Relaxed structures: Fm-3m MgS(100) on R-3c Ga2O3(01-12)

2 cells of MgS(100) on 1 of Ga2O3(01-12), with [010] along [2-1-10]; the film is strained by +2.7% and −3.8% in the plane and +0.7% along its normal. The learned potential PET-MAD placed the film on the substrate, for up to three pairs of terminations. DFT then relaxed up to 6 Å on each side of the interface, with the rest of the substrate held and the rest of the film rigid, and the same atoms of each slab alone.

The interface (20 Ga, 14 Mg, 30 O and 14 S atoms), relaxed in r2SCAN+rVV10:
78
Lattice="4.9855 0 0 0 5.3197 0 0 0 48" pbc="T T F"
O 1.763 0.865 6.813
O 0.734 3.525 6.814
Ga 2.32 2.64 7.239
Ga 0.178 5.299 7.238
O 4.029 1.434 7.802
O 3.454 4.095 7.802
Ga 2.539 0.275 8.614
Ga 4.943 2.933 8.614
O 1.713 2.186 9.046
O 0.785 4.846 9.045
O 3.261 0.429 10.399
O 4.22 3.087 10.399
Ga 2.491 2.326 10.771
Ga 0.003 4.985 10.768
O 0.98 1.133 11.527
O 1.513 3.793 11.527
Ga 0 2.605 12.291
Ga 2.493 5.265 12.291
O 3.249 1.842 12.629
O 4.229 4.502 12.629
O 1.736 0.101 14.056
O 0.756 2.76 14.056
Ga 2.493 1.997 14.394
Ga 0 4.657 14.394
O 4.005 0.809 15.158
O 3.473 3.469 15.158
Ga 0 2.281 15.922
Ga 2.493 4.941 15.922
O 1.736 1.518 16.26
O 0.756 4.178 16.26
O 4.229 2.437 17.688
O 3.249 5.097 17.688
Ga 2.493 1.674 18.025
Ga 0 4.333 18.025
O 0.981 0.481 18.781
O 1.512 3.141 18.781
Ga 0.002 1.95 19.541
Ga 2.49 4.61 19.541
O 3.255 1.192 19.891
O 4.222 3.852 19.891
O 0.759 2.099 21.289
O 1.732 4.759 21.289
Ga 2.514 1.355 21.651
Ga 4.963 4.015 21.651
O 4.023 0.167 22.449
O 3.455 2.826 22.449
Ga 0.081 1.651 23.136
Ga 2.411 4.311 23.136
O 1.821 0.871 23.466
O 0.671 3.531 23.466
Mg 2.352 1.285 25.39
Mg 0.14 3.945 25.39
S 4.826 1.26 25.535
S 2.651 3.92 25.535
S 2.455 1.315 28.106
Mg 4.949 1.327 28.144
S 0.035 3.975 28.106
Mg 2.527 3.987 28.144
Mg 2.491 1.315 30.727
S 4.984 1.315 30.727
S 2.491 3.975 30.727
Mg 4.984 3.975 30.727
S 2.491 1.315 33.335
Mg 4.984 1.315 33.335
Mg 2.491 3.975 33.335
S 4.984 3.975 33.335
Mg 2.491 1.315 35.942
S 4.984 1.315 35.942
S 2.491 3.975 35.942
Mg 4.984 3.975 35.942
S 2.491 1.311 38.517
S 4.984 3.971 38.517
Mg 4.983 1.316 38.6
Mg 2.49 3.976 38.6
Mg 2.49 1.316 41.031
Mg 4.982 3.976 41.031
S 4.983 1.312 41.221
S 2.491 3.972 41.221

The strained slab of Fm-3m MgS(100) alone (14 Mg and 14 S atoms), relaxed in r2SCAN+rVV10:
28
Lattice="4.9855 0 0 0 5.3197 0 0 0 28.8" pbc="T T F"
S 4.981 1.305 6.499
S 2.488 3.965 6.499
Mg 2.488 1.307 6.693
Mg 4.981 3.967 6.693
Mg 4.981 1.308 9.136
Mg 2.489 3.968 9.136
S 2.489 1.307 9.204
S 4.981 3.967 9.204
Mg 2.49 1.311 11.793
S 4.982 1.311 11.793
S 2.49 3.971 11.793
Mg 4.982 3.971 11.793
S 2.49 1.311 14.4
Mg 4.982 1.311 14.4
Mg 2.49 3.971 14.4
S 4.982 3.971 14.4
Mg 2.49 1.311 17.007
S 4.982 1.311 17.007
S 2.49 3.971 17.007
Mg 4.982 3.971 17.007
S 2.489 1.307 19.582
S 4.982 3.967 19.582
Mg 4.982 1.312 19.665
Mg 2.489 3.972 19.665
Mg 2.488 1.312 22.096
Mg 4.981 3.972 22.096
S 4.982 1.308 22.287
S 2.489 3.968 22.287
